Relaxed structures from a DFT study of Cu substituting for Si at the Σ11 (113)[1-10] symmetric tilt grain boundary in fluorite CoSi2

They can include metastable forms and reference structures, such as a clean host or a free molecule. Learned potentials proposed many of the starting structures, and made any amorphous part.

A periodic cell (Co60CuSi119), relaxed in r2SCAN with the first 26 atoms held:
180
Lattice="9.3966 6.233 0 -5.638 6.233 0 0 0 24.167" pbc="T T T"
Si -1.751 3.025 0.036
Si 1.753 2.995 0.038
Si 3.632 9.229 0.038
Si 0.128 9.258 0.036
Si -3.774 4.719 1.103
Si 3.744 4.719 1.103
Si 0.012 4.784 1.135
Si 1.891 11.017 1.135
Si -1.89 6.442 1.382
Si 5.627 6.442 1.382
Si 0.009 0.153 1.489
Si 1.889 6.386 1.489
Si 1.903 6.186 22.574
Si 3.783 12.419 22.574
Si -1.891 6.326 22.694
Si 5.626 6.326 22.694
Co -0.003 2.228 22.853
Co 1.876 8.461 22.853
Si -3.765 4.527 23.04
Si 3.752 4.527 23.04
Si -0.001 4.692 23.037
Si 1.878 10.925 23.037
Co -3.831 6.83 24.094
Co 3.687 6.83 24.094
Co 0.06 6.886 24.142
Co 7.578 6.886 24.142
Co -1.873 4.11 2.031
Co 5.644 4.111 2.032
Co 1.869 4.045 2.054
Co 3.749 10.28 2.057
Si 1.879 1.766 2.285
Si -0.003 8.034 2.285
Si 3.764 8.001 2.286
Si 7.518 8.033 2.285
Si -0.014 3.491 3.291
Si 3.768 3.492 3.275
Si 1.866 9.73 3.294
Si 5.648 9.726 3.278
Co -1.879 7.443 3.446
Co 5.645 7.443 3.448
Co -0.003 1.214 3.483
Co 1.877 7.45 3.478
Si 1.878 5.195 4.046
Si -1.88 5.201 4.055
Si 5.642 5.201 4.055
Si 3.756 11.426 4.051
Si -3.754 6.881 4.722
Si -0.009 6.891 4.733
Si 3.767 6.879 4.711
Si 7.511 6.895 4.748
Co -3.758 4.633 5.258
Co -0.002 4.638 5.261
Co 3.761 4.631 5.252
Co 1.876 10.877 5.27
Si -1.883 8.556 5.538
Si 1.874 8.565 5.548
Si 5.647 8.556 5.54
Si -0.006 2.33 5.554
Si -1.881 4.07 6.446
Si 1.879 4.053 6.426
Si 5.636 4.068 6.449
Si 3.757 10.293 6.434
Co 1.877 1.743 6.726
Co -0.013 7.995 6.741
Co 3.768 7.971 6.705
Co 7.513 8.004 6.764
Si -3.777 5.736 7.259
Si 0.006 5.741 7.254
Si 3.761 5.732 7.253
Si 7.521 5.742 7.276
Si 1.882 7.41 7.904
Si -0.003 1.194 7.956
Si -1.883 7.434 7.957
Si 5.634 7.429 7.962
Co -1.885 5.201 8.512
Co 1.886 5.164 8.5
Co 5.646 5.195 8.529
Co 3.745 11.415 8.52
Si -1.888 2.906 8.739
Si 1.893 2.856 8.675
Si -0.014 9.134 8.718
Si 3.779 9.096 8.651
Si -3.68 4.615 9.707
Si -0.07 4.636 9.681
Si 3.844 4.606 9.709
Si 1.764 10.827 9.83
Co 1.908 8.527 9.862
Co 0.031 2.353 9.986
Co -1.896 8.525 10.021
Co 5.604 8.54 10.006
Si -0.037 0.067 10.505
Si 1.866 6.298 10.48
Si -1.857 6.172 10.617
Si 5.616 6.207 10.619
Co 3.791 10.234 10.737
Co 1.884 4.019 10.765
Si 1.876 1.563 10.948
Si 0.048 7.97 10.936
Si 7.518 7.98 10.947
Si 3.705 7.857 10.966
Co 0.077 5.662 12.003
Co 7.571 5.806 11.983
Si 3.638 3.247 12.113
Si 0.102 3.256 12.115
Co -3.804 5.612 12.053
Co 3.676 5.635 12.061
Cu 1.745 9.484 12.125
Si 5.557 9.475 12.113
Si 1.867 1.478 13.216
Si 0.072 7.797 13.194
Si 3.706 7.759 13.238
Si 7.527 7.807 13.193
Si -1.853 6.062 13.453
Si 5.635 6.078 13.459
Si 3.731 12.335 13.545
Si 1.869 6.094 13.581
Co 0.014 2.217 14.144
Co -1.874 8.385 14.096
Co 5.625 8.403 14.12
Si 1.871 10.659 14.248
Co 1.882 8.336 14.303
Si -3.762 4.478 14.352
Si 0.003 4.495 14.365
Si 3.766 4.466 14.353
Si 1.902 2.748 15.374
Si -1.889 2.767 15.363
Si -0.03 8.993 15.384
Si 3.775 8.991 15.399
Co 5.641 5.044 15.52
Co -1.883 5.051 15.524
Co 3.745 11.267 15.544
Co 1.89 5.015 15.577
Si -0.003 1.052 16.124
Si -1.878 7.29 16.131
Si 5.638 7.286 16.131
Si 1.883 7.249 16.217
Si -3.762 5.585 16.814
Si -0.009 5.594 16.809
Si 3.777 5.58 16.83
Si 7.509 5.597 16.784
Co 1.88 1.602 17.342
Co 7.518 7.854 17.335
Co -0.014 7.846 17.362
Co 3.775 7.833 17.373
Si -1.884 3.931 17.628
Si 1.885 3.909 17.647
Si 5.632 3.928 17.632
Si 3.764 10.154 17.634
Si 0.001 2.187 18.514
Si -1.886 8.415 18.535
Si 1.88 8.425 18.527
Si 5.65 8.417 18.534
Co -3.756 4.484 18.844
Co -0.002 4.498 18.812
Co 1.88 10.738 18.802
Co 3.761 4.481 18.854
Si -3.766 6.738 19.338
Si 0.004 6.739 19.346
Si 7.526 6.744 19.33
Si 3.754 6.734 19.356
Si -1.875 5.053 20.04
Si 1.873 5.052 20.038
Si 5.648 5.053 20.039
Si 3.754 11.286 20.032
Co 0.001 1.068 20.591
Co -1.88 7.29 20.597
Co 1.878 7.303 20.596
Co 5.645 7.29 20.595
Si 3.765 3.347 20.828
Si -0.007 3.385 20.76
Si 1.872 9.623 20.758
Si 5.645 9.583 20.823
Si 1.949 1.623 21.768
Si -0.082 7.88 21.787
Si 3.832 7.858 21.768
Si 7.44 7.878 21.785
Co 1.85 3.908 22.082
Co -1.854 3.96 22.097
Co 5.663 3.96 22.096
Co 3.729 10.143 22.079

A periodic cell (Co60CuSi119), relaxed in r2SCAN with the first 26 atoms held:
180
Lattice="9.3966 6.233 0 -5.638 6.233 0 0 0 24.167" pbc="T T T"
Si -1.751 3.025 0.036
Si 1.753 2.995 0.038
Si 3.632 9.229 0.038
Si 0.128 9.258 0.036
Si -3.774 4.719 1.103
Si 3.744 4.719 1.103
Si 0.012 4.784 1.135
Si 1.891 11.017 1.135
Si -1.89 6.442 1.382
Si 5.627 6.442 1.382
Si 0.009 0.153 1.489
Si 1.889 6.386 1.489
Si 1.903 6.186 22.574
Si 3.783 12.419 22.574
Si -1.891 6.326 22.694
Si 5.626 6.326 22.694
Co -0.003 2.228 22.853
Co 1.876 8.461 22.853
Si -3.765 4.527 23.04
Si 3.752 4.527 23.04
Si -0.001 4.692 23.037
Si 1.878 10.925 23.037
Co -3.831 6.83 24.094
Co 3.687 6.83 24.094
Co 0.06 6.886 24.142
Co 7.578 6.886 24.142
Co -1.873 4.111 2.034
Co 5.644 4.109 2.031
Co 1.869 4.045 2.053
Co 3.75 10.279 2.054
Si 1.881 1.766 2.289
Si -0.002 8.031 2.285
Si 3.763 8 2.289
Si 7.516 8.033 2.288
Si -0.012 3.493 3.292
Si 3.767 3.486 3.269
Si 1.868 9.722 3.285
Si 5.647 9.727 3.281
Co -0.003 1.215 3.484
Co -1.876 7.441 3.452
Co 1.876 7.448 3.481
Co 5.642 7.445 3.453
Si 1.872 5.194 4.045
Si 3.762 11.428 4.047
Si -1.879 5.199 4.059
Si 5.639 5.202 4.052
Si -3.753 6.883 4.728
Si -0.007 6.89 4.74
Si 3.764 6.88 4.726
Si 7.51 6.893 4.751
Co 3.75 4.628 5.236
Co 1.884 10.869 5.248
Co -3.758 4.634 5.259
Co -0.002 4.637 5.265
Si -1.875 8.556 5.548
Si -0.004 2.332 5.555
Si 1.875 8.564 5.552
Si 5.64 8.556 5.556
Si 5.633 4.046 6.407
Si 1.883 4.06 6.435
Si 3.755 10.297 6.436
Si -1.882 4.072 6.451
Co 1.877 1.751 6.731
Co 3.753 7.981 6.726
Co 0.001 7.986 6.758
Co 7.518 8.008 6.764
Si 3.743 5.732 7.243
Si 7.526 5.746 7.246
Si -3.773 5.74 7.26
Si 0.019 5.737 7.26
Si -0.001 1.2 7.95
Si -1.881 7.445 7.957
Si 1.884 7.425 7.956
Si 5.631 7.429 7.979
Co 5.634 5.146 8.386
Co -1.871 5.216 8.503
Co 1.883 5.174 8.519
Co 3.741 11.424 8.518
Si -1.88 2.918 8.744
Si 1.885 2.861 8.686
Si 0.005 9.128 8.738
Si 3.749 9.111 8.671
Si -0.084 4.611 9.697
Si -3.679 4.651 9.703
Si 3.897 4.657 9.77
Si 1.74 10.909 9.764
Co 0.001 2.31 10.004
Co -1.897 8.528 10.022
Co 1.93 8.561 10.007
Co 5.612 8.651 9.96
Si -0.03 0.048 10.52
Si 1.853 6.287 10.506
Si -1.861 6.171 10.614
Cu 5.649 6.112 10.665
Co 1.871 4 10.753
Co 3.755 10.25 10.763
Si 3.842 7.689 10.895
Si 7.434 7.829 10.902
Si 1.873 1.562 10.952
Si 0.019 7.954 10.957
Co 0.056 5.64 12.018
Si 0.094 3.243 12.111
Si 3.613 3.222 12.127
Co -3.812 5.605 12.065
Co 7.694 5.598 12.143
Si 5.51 9.444 12.103
Si 2.051 9.46 12.129
Co 3.582 5.565 12.163
Si 1.866 1.475 13.22
Si 3.745 7.699 13.196
Si 0.015 7.767 13.189
Si 7.534 7.758 13.164
Si 5.649 6.009 13.386
Si -1.872 6.041 13.469
Si 1.846 6.107 13.608
Si 3.772 12.337 13.611
Co 0.006 2.212 14.138
Co -1.886 8.37 14.121
Co 1.89 8.433 14.15
Co 5.632 8.37 14.106
Si -3.755 4.443 14.363
Si -0.006 4.487 14.369
Si 3.748 4.459 14.372
Si 1.885 10.726 14.365
Si -1.894 2.752 15.352
Si 1.892 2.761 15.378
Si -0.011 9.001 15.355
Si 3.775 8.986 15.37
Co -1.886 5.037 15.54
Co 5.631 5.046 15.527
Co 1.868 5.033 15.592
Co 3.778 11.262 15.589
Si -0.001 1.055 16.129
Si -1.882 7.282 16.141
Si 1.883 7.288 16.138
Si 5.636 7.285 16.13
Si -3.745 5.586 16.838
Si -0.015 5.604 16.816
Si 3.765 5.586 16.825
Si 7.511 5.598 16.798
Co 1.88 1.609 17.347
Co 3.763 7.84 17.349
Co 7.515 7.849 17.335
Co -0.002 7.858 17.335
Si -1.885 3.921 17.631
Si 1.882 3.914 17.649
Si 5.632 3.933 17.627
Si 3.767 10.144 17.645
Si -0.002 2.19 18.515
Si -1.877 8.418 18.527
Si 1.88 8.424 18.515
Si 5.642 8.416 18.527
Co -0.004 4.5 18.815
Co 1.879 10.734 18.807
Co -3.754 4.48 18.857
Co 3.76 4.483 18.851
Si -3.767 6.738 19.339
Si 0.007 6.745 19.33
Si 3.751 6.738 19.34
Si 7.525 6.743 19.33
Si -1.873 5.053 20.044
Si 1.873 5.053 20.037
Si 5.645 5.052 20.038
Si 3.754 11.285 20.035
Co -0.001 1.069 20.592
Co -1.877 7.291 20.59
Co 1.879 7.303 20.592
Co 5.641 7.289 20.591
Si 3.765 3.348 20.826
Si -0.008 3.385 20.761
Si 1.872 9.62 20.759
Si 5.645 9.578 20.828
Si 1.951 1.624 21.765
Si -0.079 7.88 21.782
Si 3.831 7.857 21.766
Si 7.438 7.878 21.784
Co 1.85 3.909 22.081
Co -1.854 3.959 22.098
Co 5.663 3.961 22.096
Co 3.729 10.142 22.081

A periodic cell (Co60CuSi119), relaxed in r2SCAN with the first 26 atoms held:
180
Lattice="9.3966 6.233 0 -5.638 6.233 0 0 0 24.167" pbc="T T T"
Si -1.751 3.025 0.036
Si 1.753 2.995 0.038
Si 3.632 9.229 0.038
Si 0.128 9.258 0.036
Si -3.774 4.719 1.103
Si 3.744 4.719 1.103
Si 0.012 4.784 1.135
Si 1.891 11.017 1.135
Si -1.89 6.442 1.382
Si 5.627 6.442 1.382
Si 0.009 0.153 1.489
Si 1.889 6.386 1.489
Si 1.903 6.186 22.574
Si 3.783 12.419 22.574
Si -1.891 6.326 22.694
Si 5.626 6.326 22.694
Co -0.003 2.228 22.853
Co 1.876 8.461 22.853
Si -3.765 4.527 23.04
Si 3.752 4.527 23.04
Si -0.001 4.692 23.037
Si 1.878 10.925 23.037
Co -3.831 6.83 24.094
Co 3.687 6.83 24.094
Co 0.06 6.886 24.142
Co 7.578 6.886 24.142
Co -1.872 4.112 2.034
Co 5.645 4.112 2.035
Co 1.87 4.049 2.057
Co 3.749 10.28 2.055
Si 1.884 1.769 2.289
Si 0 8.035 2.287
Si 3.762 8 2.287
Si 7.516 8.035 2.287
Si -0.011 3.5 3.297
Si 3.768 3.497 3.282
Si 1.868 9.731 3.294
Si 5.648 9.73 3.279
Co -0.002 1.219 3.482
Co -1.874 7.446 3.452
Co 5.641 7.446 3.452
Co 1.879 7.45 3.482
Si 3.759 11.432 4.048
Si -1.875 5.205 4.058
Si 1.879 5.195 4.056
Si 5.64 5.205 4.059
Si -3.752 6.891 4.726
Si -0.004 6.898 4.746
Si 3.765 6.887 4.728
Si 7.512 6.901 4.745
Co -3.757 4.642 5.253
Co 0 4.645 5.271
Co 3.759 4.637 5.261
Co 1.882 10.88 5.265
Si 5.642 8.566 5.543
Si -0.002 2.339 5.556
Si -1.873 8.563 5.551
Si 1.88 8.571 5.551
Si -1.884 4.08 6.45
Si 5.641 4.077 6.446
Si 3.764 10.306 6.44
Si 1.879 4.063 6.455
Co 1.879 1.757 6.728
Co 3.76 7.994 6.728
Co 0.008 8.007 6.758
Co 7.514 8.011 6.757
Si 3.752 5.746 7.259
Si -3.769 5.752 7.251
Si 0.003 5.754 7.265
Si 7.545 5.757 7.258
Si 0.003 1.213 7.962
Si 1.884 7.437 7.955
Si 5.636 7.445 7.951
Si -1.88 7.455 7.962
Co -1.901 5.214 8.508
Co 1.875 5.193 8.524
Co 5.657 5.217 8.499
Co 3.778 11.423 8.527
Si 1.884 2.842 8.722
Si -1.909 2.919 8.735
Si 3.772 9.104 8.681
Si 0.027 9.158 8.729
Si -3.668 4.598 9.737
Si 3.844 4.641 9.697
Si -0.095 4.672 9.708
Si 1.82 10.878 9.697
Co -0.05 2.412 9.947
Co 5.605 8.512 10.015
Co -1.818 8.622 9.952
Co 1.922 8.575 9.998
Si 0.032 0.097 10.527
Si 1.852 6.299 10.507
Si -1.905 6.216 10.611
Si 5.656 6.163 10.612
Co 1.873 4.026 10.775
Co 3.766 10.254 10.774
Cu 1.892 1.472 10.92
Si 0.008 7.972 10.947
Si 7.525 7.953 10.947
Si 3.759 7.791 10.958
Co 7.59 5.643 12.013
Co 0.061 5.655 12.015
Si 0.147 3.234 12.093
Si 3.596 3.201 12.086
Co 3.692 5.6 12.056
Si 5.53 9.426 12.128
Si 1.999 9.48 12.12
Co -3.826 5.532 12.168
Si 1.861 1.433 13.17
Si 0.001 7.749 13.18
Si 3.744 7.688 13.222
Si 7.535 7.743 13.183
Si -1.872 6.016 13.469
Si 5.647 6.02 13.454
Si 1.862 6.083 13.561
Si 3.742 12.306 13.581
Co 0.019 2.18 14.122
Co 5.633 8.338 14.123
Co -1.904 8.352 14.097
Co 1.881 8.421 14.135
Si 3.753 4.433 14.335
Si -0.005 4.465 14.345
Si -3.76 4.426 14.37
Si 1.872 10.7 14.374
Si -1.885 2.738 15.353
Si 1.889 2.727 15.361
Si -0.022 8.973 15.35
Si 3.769 8.972 15.373
Co -1.877 5.013 15.54
Co 5.622 5.018 15.527
Co 1.88 5.013 15.553
Co 3.754 11.245 15.576
Si 0.006 1.037 16.121
Si -1.887 7.263 16.123
Si 1.877 7.27 16.126
Si 5.634 7.261 16.144
Si -3.751 5.571 16.818
Si -0.003 5.583 16.799
Si 3.758 5.57 16.82
Si 7.503 5.583 16.803
Co 1.882 1.594 17.345
Co -0.007 7.836 17.327
Co 3.756 7.826 17.344
Co 7.519 7.834 17.331
Si -1.885 3.909 17.632
Si 1.883 3.902 17.629
Si 5.628 3.911 17.626
Si 3.76 10.133 17.643
Si 0.002 2.179 18.511
Si -1.878 8.406 18.523
Si 1.874 8.412 18.511
Si 5.641 8.407 18.521
Co -3.758 4.474 18.847
Co 0.002 4.49 18.806
Co 3.758 4.472 18.846
Co 1.873 10.723 18.808
Si -3.768 6.73 19.338
Si 0.006 6.734 19.327
Si 3.749 6.729 19.337
Si 7.524 6.734 19.33
Si -1.871 5.046 20.035
Si 1.874 5.046 20.032
Si 5.641 5.046 20.037
Si 3.751 11.279 20.032
Co -0.002 1.064 20.591
Co -1.876 7.285 20.589
Co 1.877 7.298 20.59
Co 5.64 7.286 20.588
Si 3.764 3.343 20.824
Si -0.006 3.381 20.758
Si 1.87 9.614 20.759
Si 5.643 9.576 20.824
Si 1.951 1.622 21.762
Si -0.079 7.877 21.781
Si 3.829 7.855 21.763
Si 7.437 7.877 21.782
Co 1.85 3.908 22.081
Co -1.854 3.959 22.095
Co 5.662 3.958 22.096
Co 3.729 10.141 22.08

A slab (Co60CuSi119, net moment 1.2 μB), relaxed in r2SCAN with the first 26 atoms held:
180
Lattice="9.3966 6.233 0 -5.638 6.233 0 0 0 36.9" pbc="T T F"
Si 1.898 6.158 16.86
Si 3.777 12.391 16.86
Si -1.894 6.297 16.988
Si 5.623 6.297 16.988
Co -0.006 2.196 17.152
Co 1.874 8.429 17.152
Si -3.769 4.502 17.34
Si 3.748 4.502 17.34
Si -0.004 4.662 17.339
Si 1.875 10.895 17.339
Co -3.834 6.801 18.39
Co 3.683 6.801 18.39
Co 0.057 6.857 18.439
Co 7.574 6.857 18.439
Si -1.757 2.994 18.504
Si 1.75 2.966 18.503
Si 0.123 9.226 18.504
Si 3.63 9.199 18.503
Si -3.775 4.689 19.567
Si 3.742 4.689 19.567
Si 0.009 4.753 19.599
Si 1.889 10.986 19.599
Si -1.894 6.41 19.857
Si 5.624 6.41 19.857
Si 0.006 0.122 19.954
Si 1.886 6.355 19.954
Si -0.033 3.217 6.487
Co -0.005 5.484 6.838
Co 7.539 5.593 6.922
Si -0.007 7.713 7.217
Si 1.767 1.713 7.294
Si 7.627 7.843 7.265
Cu 5.624 3.847 7.419
Si 3.717 7.829 7.368
Si 1.855 6.161 7.946
Si 5.681 6.184 7.939
Si -1.827 6.149 7.982
Si -5.579 6.184 7.984
Co -1.887 8.417 8.287
Co 5.62 8.397 8.293
Co 1.835 8.469 8.318
Co 0.002 2.173 8.622
Si -3.776 4.398 8.722
Si 3.683 4.426 8.726
Si -0.005 4.412 8.792
Si 1.966 10.687 8.812
Si -1.941 2.733 9.611
Si 1.921 2.755 9.643
Si 3.76 8.979 9.596
Si -0.032 8.925 9.651
Co -1.925 5.017 9.931
Co 1.89 5.046 9.948
Co 5.609 4.974 9.908
Co 3.808 11.228 9.992
Si -1.892 7.287 10.35
Si 1.868 7.302 10.339
Si 5.628 7.263 10.341
Si -0.002 0.985 10.486
Si -0.02 5.576 11.128
Si 7.499 5.566 11.128
Si -3.744 5.578 11.2
Si 3.766 5.573 11.159
Co 1.905 1.602 11.628
Co -0.007 7.813 11.6
Co 3.753 7.824 11.573
Co 7.476 7.814 11.606
Si -1.897 3.87 11.968
Si 1.886 3.888 11.968
Si 5.628 3.872 11.965
Si 3.769 10.1 11.983
Si -0.014 2.162 12.799
Si -1.866 8.396 12.827
Si 1.875 8.389 12.794
Si 5.617 8.39 12.819
Co -0.007 4.465 13.117
Co 1.872 10.699 13.119
Co -3.759 4.446 13.188
Co 3.761 4.456 13.168
Si -3.763 6.712 13.626
Si 0.004 6.715 13.612
Si 3.747 6.721 13.6
Si 7.514 6.715 13.621
Si 1.87 5.029 14.336
Si 5.641 5.027 14.347
Si 3.743 11.259 14.345
Si -1.874 5.028 14.35
Co -0.006 1.046 14.877
Co -1.877 7.266 14.884
Co 1.877 7.28 14.876
Co 5.63 7.262 14.881
Si 3.763 3.317 15.132
Si -0.01 3.355 15.063
Si 5.639 9.543 15.139
Si 1.87 9.586 15.06
Si 1.947 1.595 16.059
Si -0.079 7.849 16.076
Si 3.823 7.827 16.058
Si 7.433 7.849 16.073
Co -1.856 3.928 16.4
Co 1.846 3.88 16.379
Co 5.66 3.93 16.399
Co 3.724 10.112 16.384
Co 1.869 4.016 20.518
Co -1.876 4.078 20.499
Co 5.641 4.078 20.498
Co 3.748 10.249 20.518
Si 1.879 1.738 20.76
Si -0.006 8 20.758
Si 3.758 7.971 20.759
Si 7.511 8 20.758
Si -0.013 3.453 21.746
Si 3.764 3.459 21.744
Si 1.867 9.687 21.746
Si 5.643 9.692 21.745
Co -0.004 1.18 21.95
Co -1.882 7.415 21.93
Co 1.876 7.414 21.949
Co 5.636 7.415 21.93
Si -1.887 5.171 22.52
Si 1.877 5.164 22.509
Si 5.63 5.171 22.52
Si 3.756 11.397 22.509
Si -3.758 6.849 23.203
Si 3.76 6.849 23.203
Si -0.006 6.862 23.22
Si 7.511 6.862 23.221
Co -3.765 4.594 23.724
Co -0.001 4.602 23.704
Co 3.753 4.593 23.724
Co 1.878 10.835 23.704
Si -0.01 2.302 24.013
Si -1.891 8.521 24.029
Si 1.87 8.535 24.013
Si 5.626 8.521 24.03
Si -1.874 4.028 24.89
Si 1.869 4.01 24.887
Si 5.643 4.028 24.89
Si 3.748 10.243 24.887
Co 1.844 1.705 25.224
Co 3.723 7.938 25.224
Co 0.012 7.976 25.238
Co 7.529 7.976 25.238
Si -3.77 5.705 25.711
Si 0.033 5.729 25.675
Si 3.747 5.705 25.711
Si 7.55 5.729 25.675
Si -1.886 7.408 26.418
Si 5.632 7.408 26.418
Si -0.024 1.167 26.505
Si 1.856 7.4 26.505
Co 1.842 5.126 26.946
Co -1.815 5.177 26.904
Co 5.702 5.177 26.904
Co 3.721 11.359 26.946
Si 1.808 2.824 27.175
Si -1.876 2.875 27.232
Si 0.004 9.108 27.232
Si 3.688 9.057 27.175
Si -3.681 4.613 28.012
Si 3.836 4.613 28.012
Si -0.068 4.551 28.167
Si 1.812 10.784 28.167
Co -1.944 8.599 28.337
Co 5.573 8.599 28.337
Co -0.043 2.299 28.575
Co 1.837 8.532 28.575
Si 0.01 0.061 28.933
Si -1.862 6.331 28.938
Si 1.889 6.294 28.933
Si 5.655 6.331 28.938
Co 1.913 3.967 29.229
Co 3.792 10.201 29.229
Si -0.124 8.046 29.569
Si 7.393 8.047 29.569
Si 1.911 1.695 29.65
Si 3.79 7.928 29.65
Co -3.762 5.688 29.964
Co 3.755 5.688 29.964
Si 3.923 3.505 30.415
Si 5.802 9.738 30.415

A slab (Co60CuSi119, net moment 1.9 μB), relaxed in r2SCAN with the first 26 atoms held:
180
Lattice="9.3966 6.233 0 -5.638 6.233 0 0 0 36.9" pbc="T T F"
Si 1.898 6.158 16.86
Si 3.777 12.391 16.86
Si -1.894 6.297 16.988
Si 5.623 6.297 16.988
Co -0.006 2.196 17.152
Co 1.874 8.429 17.152
Si -3.769 4.502 17.34
Si 3.748 4.502 17.34
Si -0.004 4.662 17.339
Si 1.875 10.895 17.339
Co -3.834 6.801 18.39
Co 3.683 6.801 18.39
Co 0.057 6.857 18.439
Co 7.574 6.857 18.439
Si -1.757 2.994 18.504
Si 1.75 2.966 18.503
Si 0.123 9.226 18.504
Si 3.63 9.199 18.503
Si -3.775 4.689 19.567
Si 3.742 4.689 19.567
Si 0.009 4.753 19.599
Si 1.889 10.986 19.599
Si -1.894 6.41 19.857
Si 5.624 6.41 19.857
Si 0.006 0.122 19.954
Si 1.886 6.355 19.954
Si -0.25 3.45 6.521
Si 1.846 9.523 6.493
Co 0.037 5.645 6.785
Co 7.443 5.562 6.831
Si 0.1 7.935 7.234
Si 7.515 7.855 7.187
Si 3.638 7.997 7.276
Cu -3.768 7.104 7.487
Si -1.771 6.114 7.985
Si 1.903 6.206 7.962
Si 5.651 6.156 8.001
Si 9.248 6.152 8.018
Co 0.021 2.196 8.342
Co -1.854 8.404 8.338
Co 5.605 8.425 8.274
Co 1.871 8.445 8.607
Si 3.76 4.408 8.732
Si -3.762 4.468 8.691
Si 0.017 4.457 8.767
Si 1.867 10.684 8.795
Si -1.886 2.728 9.543
Si 1.89 2.689 9.557
Si -0.063 8.976 9.626
Si 3.8 8.988 9.636
Co -1.884 4.994 9.947
Co 1.891 4.989 9.929
Co 5.6 5.036 9.949
Co 3.768 11.245 9.971
Si 5.637 7.311 10.338
Si -0.002 1.051 10.378
Si -1.883 7.275 10.357
Si 1.868 7.224 10.458
Si -0.004 5.569 11.14
Si 7.501 5.584 11.143
Si -3.752 5.566 11.165
Si 3.745 5.568 11.172
Co 1.883 1.596 11.593
Co -0.027 7.817 11.617
Co 3.776 7.823 11.616
Co 7.507 7.837 11.571
Si 1.884 3.869 11.947
Si -1.892 3.878 11.964
Si 5.621 3.872 11.97
Si 3.77 10.111 11.978
Si -0.007 2.163 12.788
Si -1.892 8.391 12.823
Si 1.873 8.394 12.802
Si 5.648 8.396 12.817
Co 0.002 4.463 13.123
Co 1.871 10.699 13.123
Co 3.752 4.447 13.175
Co -3.76 4.451 13.181
Si -3.768 6.716 13.602
Si 0 6.713 13.625
Si 3.754 6.711 13.621
Si 7.52 6.724 13.593
Si -1.873 5.024 14.345
Si 1.869 5.024 14.342
Si 5.638 5.026 14.346
Si 3.745 11.261 14.342
Co -0.006 1.046 14.871
Co -1.884 7.261 14.884
Co 1.876 7.278 14.878
Co 5.641 7.262 14.877
Si 3.759 3.313 15.134
Si -0.01 3.353 15.063
Si 5.642 9.546 15.135
Si 1.869 9.588 15.065
Si 1.942 1.592 16.055
Si -0.082 7.85 16.073
Si 3.828 7.828 16.056
Si 7.438 7.85 16.07
Co -1.857 3.929 16.4
Co 1.845 3.879 16.384
Co 5.66 3.929 16.398
Co 3.725 10.112 16.383
Co 1.869 4.016 20.518
Co -1.877 4.078 20.499
Co 5.641 4.079 20.499
Co 3.748 10.249 20.518
Si 1.878 1.738 20.759
Si -0.006 8 20.758
Si 3.758 7.971 20.759
Si 7.511 8 20.757
Si -0.013 3.453 21.746
Si 3.764 3.459 21.745
Si 1.866 9.687 21.746
Si 5.643 9.692 21.745
Co -0.004 1.18 21.95
Co -1.882 7.415 21.93
Co 1.876 7.414 21.95
Co 5.636 7.415 21.93
Si -1.888 5.171 22.52
Si 1.877 5.164 22.509
Si 5.63 5.171 22.521
Si 3.756 11.397 22.509
Si -3.758 6.849 23.203
Si 3.76 6.849 23.203
Si -0.006 6.862 23.221
Si 7.511 6.862 23.221
Co -3.765 4.594 23.724
Co -0.001 4.602 23.704
Co 3.753 4.594 23.724
Co 1.878 10.835 23.704
Si -0.01 2.302 24.013
Si -1.891 8.521 24.029
Si 1.87 8.535 24.013
Si 5.626 8.521 24.03
Si -1.874 4.028 24.89
Si 1.869 4.01 24.887
Si 5.643 4.028 24.89
Si 3.748 10.243 24.887
Co 1.844 1.705 25.224
Co 3.723 7.938 25.225
Co 0.012 7.976 25.238
Co 7.529 7.976 25.238
Si -3.77 5.706 25.711
Si 0.033 5.729 25.675
Si 3.747 5.706 25.711
Si 7.55 5.729 25.675
Si -1.886 7.408 26.418
Si 5.632 7.408 26.418
Si -0.024 1.167 26.505
Si 1.856 7.401 26.505
Co 1.842 5.126 26.946
Co -1.815 5.177 26.904
Co 5.702 5.177 26.904
Co 3.721 11.359 26.947
Si 1.808 2.825 27.175
Si -1.876 2.876 27.232
Si 0.004 9.109 27.232
Si 3.688 9.058 27.176
Si -3.681 4.613 28.012
Si 3.836 4.613 28.012
Si -0.067 4.551 28.166
Si 1.812 10.785 28.167
Co -1.944 8.6 28.337
Co 5.573 8.6 28.337
Co -0.043 2.3 28.575
Co 1.837 8.533 28.575
Si 0.01 0.061 28.933
Si -1.862 6.332 28.938
Si 1.891 6.294 28.933
Si 5.656 6.332 28.938
Co 1.913 3.968 29.229
Co 3.792 10.201 29.23
Si -0.124 8.048 29.569
Si 7.393 8.047 29.569
Si 1.911 1.696 29.65
Si 3.791 7.928 29.65
Co -3.762 5.688 29.964
Co 3.756 5.688 29.964
Si 3.923 3.506 30.415
Si 5.802 9.739 30.415
